Relaxed crystal structures

PdSe2 (P-3m1), relaxed in optB86b-vdW:
{"group": "P-3m1", "cell": {"a": 3.78, "c": 4.817}, "sites": [["Pd", "1a", 0, 0, 0], ["Se", "2d", "1/3", "2/3", 0.2702]]}

PdSe2 (Pa-3), relaxed in optB86b-vdW:
{"group": "Pa-3", "cell": {"a": 6.222}, "sites": [["Pd", "4a", 0, 0, 0], ["Se", "8c", 0.3857, 0.3857, 0.3857]]}
